Relaxed structures from a DFT study of an interstitial N2 molecule in amorphous In-Ga-Zn oxide (In:Ga:Zn = 3:1:2)

They can include metastable forms and reference structures, such as a clean host or a free molecule. Learned potentials proposed many of the starting structures, and made any amorphous part.

A periodic cell (Ga12In36N2O96Zn24), relaxed in r2SCAN:
170
Lattice="12.9333 0 0 0 12.9333 0 0 0 12.9333" pbc="T T T"
O 4.007 11.544 0.045
O 4.817 8.49 0.08
O 7.117 6.81 0.154
O 8.011 4.219 0.267
Ga 1.115 4.963 0.541
O 6.997 10.644 0.499
O 7.495 0.909 0.604
Zn 3.283 2.515 0.702
In 6.114 4.909 0.756
O 10.465 12.788 0.762
O 10.251 3.037 0.922
In 8.832 11.493 1.002
O 12.246 5.096 1.064
O 4.321 5.713 1.081
Zn 11.165 6.726 1.212
Zn 8.489 7.766 1.216
O 0.133 0.531 1.277
Ga 0.025 11.626 1.262
O 1.814 6.543 1.382
O 12.144 8.441 1.373
Zn 5.898 9.292 1.436
In 1.308 8.625 1.472
O 1.972 3.706 1.58
O 9.625 9.638 1.692
O 1.7 10.928 1.963
O 3.081 0.996 2.141
In 10.835 1.386 2.123
In 3.617 11.826 2.06
In 8.889 4.302 2.237
O 5.566 12.654 2.177
O 9.55 6.395 2.269
Ga 7.207 1.061 2.472
O 7.147 8.336 2.595
Ga 11.189 9.403 2.648
In 3.183 5.34 2.747
O 12.192 10.897 2.822
O 8.742 2.179 2.886
O 6.873 4.884 2.879
O 4.73 10.101 2.878
O 8.038 12.281 2.874
In 1.184 1.364 2.979
O 12.424 2.496 3.131
In 12.501 4.516 3.316
Zn 4.173 1.852 3.556
O 1.578 8.649 3.559
O 6.097 1.803 3.775
O 10.389 4.341 3.78
O 12.161 6.543 3.755
O 4.263 6.856 3.791
Zn 8.59 8.874 3.785
In 6.246 11.34 3.763
O 10.762 0.304 3.883
O 4.135 3.832 3.927
In 6.404 6.81 3.865
O 1.503 5.195 4.103
O 10.529 8.8 4.212
In 0.967 10.689 4.202
In 3.72 8.788 4.343
In 10.193 6.431 4.382
In 9.248 12.045 4.545
O 0.651 12.778 4.524
Zn 9.572 2.709 4.605
O 2.413 1.886 4.662
In 6.186 3.675 4.748
O 7.864 10.36 4.806
O 8.29 7.133 4.918
O 2.974 10.646 4.936
In 0.829 7.151 4.95
In 2.463 3.831 5.438
O 5.331 12.267 5.411
O 5.644 8.418 5.477
O 6.158 5.581 5.646
In 11.842 0.51 5.686
O 8.178 3.623 5.711
O 8.159 0.158 5.903
Zn 11.055 9.802 5.905
O 0.052 9.859 5.924
Zn 1.831 0.568 5.951
O 10.621 2.118 6.095
O 2.573 7.597 6.059
Ga 4.012 11.332 6.287
O 10.598 11.741 6.256
O 0.528 3.822 6.415
In 4.527 6.694 6.394
O 10.284 5.711 6.467
In 6.365 0.802 6.624
O 5.57 2.674 6.606
In 8.049 5.605 6.636
In 7.489 9.049 6.562
O 3.588 4.829 6.8
O 9.661 8.923 6.835
O 12.755 6.914 6.872
O 2.77 12.371 7.126
O 0.256 0.8 7.324
In 12.065 4.913 7.443
Zn 10.698 7.428 7.381
O 2.983 2.244 7.472
In 9.245 2.747 7.466
Zn 0.599 10.103 7.706
O 4.639 10.342 7.676
In 9.044 12.167 7.652
Zn 1.019 2.554 7.763
Zn 1.582 7.113 7.838
O 7.498 7.312 7.756
Ga 4.431 3.495 7.863
O 7.558 10.711 7.937
O 8.069 1.192 8.198
Ga 3.532 0.668 8.3
O 4.453 7.49 8.316
O 5.294 0.165 8.386
O 8.429 4.412 8.427
O 10.992 3.404 8.698
O 5.429 4.842 8.707
N 11.196 9.519 8.707
O 1.582 8.801 8.848
In 3.587 9.231 9.048
O 2.392 5.85 9.11
Zn 0.455 12.871 9.127
O 10.069 6.851 9.205
In 5.93 11.186 9.165
O 0.121 11.044 9.271
O 12.507 5.687 9.447
Ga 4.212 6.029 9.391
Ga 8.303 7.4 9.39
O 0.936 3.247 9.579
Zn 9.945 4.833 9.596
N 10.549 9.661 9.579
O 2.303 0.532 9.663
Zn 6.977 4.401 9.745
O 9.558 12.192 9.666
O 4.145 2.835 9.815
Ga 1.125 5.037 10.131
In 7.988 0.892 10.226
Zn 11.993 2.578 10.152
O 5.149 9.615 10.419
Zn 2.397 2.404 10.46
O 7.554 6.115 10.51
O 7.879 8.819 10.467
Zn 8.479 10.636 10.542
O 2.694 10.741 10.643
Zn 11.445 6.811 10.653
O 12.43 0.719 10.752
O 7.006 2.72 10.765
In 0.823 9.777 10.847
O 7.036 12.025 10.795
O 4.612 6.556 11.078
O 12.285 8.374 11.244
O 9.62 1.577 11.316
Ga 5.252 2.446 11.26
In 3.073 12.658 11.449
O 4.95 0.649 11.495
O 10.41 5.084 11.486
In 6.228 7.91 11.472
In 10.736 12.682 11.509
O 1.768 5.366 11.825
O 12.644 3.185 11.976
O 9.714 10.87 12.033
Zn 8.669 5.912 12.141
Zn 3.808 9.826 12.054
O 2.271 1.541 12.225
Zn 0.349 1.425 12.484
O 2.088 8.712 12.47
O 12.594 10.891 12.549
In 3.289 6.882 12.644
In 10.988 9.312 12.555
Zn 8.542 2.391 12.719
Ga 11.255 4.02 12.729
O 9.952 7.475 12.711
In 6.033 12.402 12.846
O 4.954 3.19 12.924

A periodic cell (Ga12In36N2O96Zn24), relaxed in HSE06:
170
Lattice="12.9333 0 0 0 12.9333 0 0 0 12.9333" pbc="T T T"
O 7.12 6.797 0.14
O 4.849 8.501 0.085
O 4.026 11.554 0.056
O 8.005 4.216 0.277
Ga 1.135 4.985 0.539
O 7.019 10.68 0.511
O 7.445 0.952 0.619
Zn 3.267 2.504 0.687
O 10.4 12.854 0.731
In 6.117 4.901 0.757
O 10.251 3.045 0.928
In 8.855 11.489 1.015
O 12.263 5.094 1.051
O 4.334 5.717 1.072
Zn 11.17 6.722 1.196
Zn 8.499 7.738 1.212
O 0.135 0.496 1.285
Ga 0.092 11.596 1.29
O 1.838 6.547 1.387
O 12.161 8.42 1.391
In 1.312 8.61 1.491
Zn 5.922 9.308 1.45
O 1.998 3.733 1.559
O 9.676 9.658 1.669
O 1.749 10.925 2.009
In 10.821 1.388 2.131
In 3.64 11.83 2.063
O 3.069 0.989 2.155
In 8.887 4.296 2.235
O 5.566 12.654 2.204
O 9.566 6.371 2.257
Ga 7.207 1.073 2.481
O 7.177 8.323 2.592
In 3.204 5.337 2.738
Ga 11.211 9.398 2.653
O 12.241 10.867 2.835
O 8.75 2.181 2.893
O 6.879 4.884 2.874
O 4.755 10.11 2.902
O 8.039 12.292 2.875
In 1.171 1.325 2.994
O 12.438 2.493 3.085
In 12.506 4.503 3.288
Zn 4.16 1.868 3.554
O 1.582 8.637 3.57
O 6.091 1.829 3.761
O 10.399 4.334 3.766
O 12.172 6.509 3.766
O 4.289 6.867 3.756
Zn 8.596 8.861 3.814
In 6.25 11.358 3.783
O 10.772 0.282 3.875
O 4.135 3.842 3.931
In 6.418 6.803 3.858
O 1.509 5.177 4.077
O 10.537 8.787 4.202
In 0.989 10.676 4.231
In 3.74 8.776 4.343
In 10.209 6.412 4.365
O 0.651 12.769 4.541
Zn 9.571 2.731 4.616
In 9.227 12.08 4.553
O 2.388 1.902 4.657
In 6.181 3.676 4.755
O 7.865 10.365 4.798
In 0.853 7.111 4.932
O 8.31 7.091 4.897
O 2.981 10.603 4.969
In 2.453 3.837 5.428
O 5.322 12.267 5.42
O 5.661 8.4 5.482
O 6.166 5.58 5.64
In 11.831 0.484 5.694
O 8.175 3.632 5.718
O 8.112 0.129 5.916
Zn 11.048 9.819 5.893
O 0.04 9.917 5.945
Zn 1.822 0.589 5.964
O 2.596 7.564 6.026
O 10.583 2.065 6.097
Ga 4.009 11.332 6.298
O 10.56 11.754 6.258
O 0.532 3.841 6.425
In 4.539 6.681 6.388
O 10.299 5.712 6.458
In 6.344 0.8 6.638
O 5.564 2.667 6.604
In 8.059 5.61 6.62
In 7.485 9.062 6.568
O 3.597 4.817 6.777
O 12.784 6.914 6.846
O 9.649 8.932 6.81
O 2.779 12.388 7.119
O 0.238 0.803 7.327
In 12.081 4.944 7.437
Zn 10.648 7.428 7.371
O 2.97 2.237 7.468
In 9.251 2.758 7.47
O 7.525 7.316 7.741
Zn 0.618 10.099 7.725
O 4.626 10.352 7.694
In 9.017 12.17 7.656
Zn 1.008 2.561 7.763
Zn 1.602 7.124 7.818
Ga 4.414 3.485 7.855
O 7.539 10.712 7.931
O 8.074 1.207 8.187
Ga 3.526 0.673 8.312
O 4.444 7.479 8.298
O 5.287 0.156 8.39
O 8.439 4.425 8.414
O 11 3.421 8.678
O 5.39 4.82 8.732
N 11.189 9.557 8.704
O 1.617 8.802 8.846
O 2.387 5.84 9.092
In 3.606 9.217 9.054
Zn 0.44 12.86 9.136
O 10.061 6.868 9.207
In 5.927 11.181 9.165
O 0.134 11.031 9.296
O 12.501 5.692 9.443
Ga 4.196 6.034 9.389
Ga 8.29 7.401 9.392
N 10.512 9.683 9.545
O 0.934 3.255 9.584
Zn 9.962 4.847 9.585
O 2.299 0.506 9.668
Zn 6.976 4.402 9.718
O 9.519 12.202 9.661
O 4.128 2.783 9.796
Zn 11.994 2.587 10.145
Ga 1.122 5.048 10.124
In 7.944 0.901 10.204
O 5.143 9.622 10.414
Zn 2.379 2.379 10.456
O 7.55 6.112 10.501
O 7.852 8.818 10.465
Zn 11.446 6.834 10.644
Zn 8.462 10.64 10.588
O 12.387 0.708 10.749
O 6.973 2.717 10.733
O 2.689 10.738 10.682
O 7.018 12.035 10.79
In 0.83 9.785 10.871
O 4.585 6.608 11.061
O 12.277 8.403 11.231
O 9.561 1.591 11.291
Ga 5.234 2.443 11.25
O 4.945 0.65 11.519
O 10.414 5.082 11.488
In 6.225 7.905 11.478
In 3.087 12.65 11.453
In 10.669 12.727 11.489
O 1.752 5.391 11.816
O 12.619 3.154 11.975
O 9.748 10.882 12.033
Zn 8.668 5.902 12.131
Zn 3.819 9.831 12.073
O 2.255 1.511 12.222
Zn 0.33 1.397 12.486
O 2.107 8.704 12.508
In 11.009 9.32 12.577
O 12.648 10.829 12.61
Zn 8.536 2.386 12.731
Ga 11.258 4.019 12.731
In 3.306 6.896 12.658
O 9.964 7.489 12.709
O 4.931 3.212 12.897
In 6.039 12.42 12.865

A periodic cell (Ga12In36O96Zn24), relaxed in r2SCAN:
168
Lattice="12.9333 0 0 0 12.9333 0 0 0 12.9333" pbc="T T T"
O 3.99 11.491 0.04
O 7.091 6.77 0.149
O 4.781 8.455 0.085
O 8.002 4.182 0.28
O 6.991 10.593 0.517
O 7.499 0.861 0.601
Ga 1.109 4.933 0.574
Zn 3.278 2.488 0.695
In 6.102 4.871 0.768
O 10.475 12.722 0.772
O 10.24 3.007 0.923
In 8.823 11.454 1.011
O 12.235 5.065 1.079
O 4.299 5.658 1.088
Zn 8.454 7.707 1.23
O 0.122 0.507 1.279
Zn 11.149 6.69 1.264
Ga 0.003 11.601 1.266
O 1.806 6.515 1.403
O 12.126 8.419 1.385
Zn 5.867 9.252 1.439
In 1.302 8.602 1.476
O 1.967 3.666 1.598
O 9.591 9.618 1.794
O 1.689 10.901 1.951
O 3.079 0.971 2.143
In 10.836 1.353 2.108
In 3.61 11.801 2.057
O 5.562 12.616 2.172
In 8.883 4.273 2.253
O 9.526 6.375 2.315
Ga 7.201 1.033 2.466
O 7.12 8.298 2.595
Ga 11.193 9.373 2.691
In 3.179 5.321 2.775
O 12.193 10.87 2.838
O 8.739 2.153 2.891
O 6.874 4.868 2.898
O 4.724 10.076 2.887
O 8.029 12.255 2.883
In 1.18 1.36 2.97
O 12.414 2.481 3.13
In 12.492 4.499 3.355
Zn 4.162 1.844 3.557
O 1.588 8.629 3.558
Zn 8.598 8.893 3.717
O 6.087 1.791 3.753
O 10.38 4.334 3.808
O 12.151 6.536 3.77
O 4.27 6.828 3.81
In 6.246 11.309 3.771
O 10.762 0.299 3.879
In 6.416 6.796 3.901
O 4.135 3.817 3.954
O 1.492 5.185 4.127
In 0.978 10.669 4.203
O 10.533 8.782 4.27
In 10.183 6.433 4.42
In 3.726 8.762 4.356
In 9.257 12.029 4.543
O 0.659 12.755 4.519
Zn 9.577 2.679 4.609
O 2.396 1.881 4.658
In 6.191 3.641 4.767
O 7.887 10.331 4.813
O 2.978 10.622 4.944
In 0.809 7.169 4.975
O 8.296 7.198 4.976
O 5.353 12.227 5.429
In 2.455 3.818 5.461
O 5.645 8.392 5.491
In 11.85 0.5 5.676
O 8.188 3.591 5.728
O 6.182 5.553 5.669
O 8.193 0.123 5.93
Zn 1.839 0.553 5.946
O 0.072 9.742 5.893
Zn 11.068 9.778 5.955
O 10.644 2.117 6.096
O 2.57 7.564 6.075
O 10.63 11.719 6.229
Ga 4.016 11.309 6.297
O 0.521 3.801 6.438
In 4.537 6.674 6.402
O 10.283 5.748 6.503
O 5.591 2.62 6.622
In 7.558 9.001 6.553
In 6.395 0.741 6.665
In 8.068 5.568 6.668
O 3.612 4.802 6.81
O 12.758 6.895 6.911
O 9.753 9.021 7.085
O 2.787 12.371 7.119
O 0.254 0.754 7.327
O 2.974 2.223 7.468
In 9.247 2.684 7.478
In 12.047 4.888 7.455
Zn 10.758 7.464 7.47
Zn 0.493 9.982 7.707
O 4.608 10.313 7.697
In 9.09 12.053 7.66
Zn 1.002 2.509 7.771
O 7.513 7.286 7.765
Ga 4.441 3.449 7.864
Zn 1.601 7.056 7.852
O 7.524 10.683 7.908
O 8.109 1.113 8.222
Ga 3.536 0.654 8.316
O 4.433 7.45 8.333
O 5.295 0.125 8.407
O 8.433 4.358 8.445
O 10.988 3.358 8.709
O 5.419 4.781 8.752
O 1.554 8.755 8.856
O 2.385 5.791 9.13
In 3.558 9.196 9.052
Zn 0.436 12.75 9.1
O 10.069 6.818 9.227
O 12.855 10.938 9.219
In 5.924 11.137 9.172
Ga 4.204 5.985 9.405
Ga 8.315 7.379 9.398
O 12.5 5.634 9.465
O 0.93 3.195 9.59
Zn 9.947 4.789 9.611
O 2.274 0.462 9.652
O 9.59 12.075 9.672
O 4.151 2.715 9.792
Zn 6.987 4.357 9.77
In 8.004 0.82 10.242
Zn 11.984 2.505 10.151
Ga 1.114 4.979 10.15
Zn 2.39 2.341 10.449
O 5.114 9.581 10.434
O 7.551 6.088 10.511
O 7.881 8.791 10.473
Zn 8.518 10.577 10.504
O 2.626 10.704 10.639
O 12.443 0.645 10.741
Zn 11.441 6.769 10.651
O 7.02 2.661 10.777
In 0.752 9.75 10.805
O 7.047 11.96 10.8
O 4.6 6.518 11.091
O 12.159 8.415 11.126
O 9.634 1.492 11.331
Ga 5.259 2.382 11.254
In 3.062 12.612 11.447
O 4.947 0.589 11.503
O 10.402 5.061 11.501
In 6.208 7.883 11.474
In 10.764 12.587 11.509
O 1.743 5.325 11.846
O 12.617 3.129 11.97
O 9.701 10.797 12.041
Zn 8.654 5.877 12.146
Zn 3.747 9.777 12.054
O 2.269 1.5 12.223
Zn 0.344 1.379 12.473
O 2.034 8.654 12.454
O 12.564 10.866 12.55
In 10.972 9.259 12.57
Zn 8.542 2.351 12.712
Ga 11.253 3.991 12.737
In 3.272 6.838 12.653
O 9.929 7.438 12.768
In 6.03 12.344 12.847
O 4.947 3.154 12.903
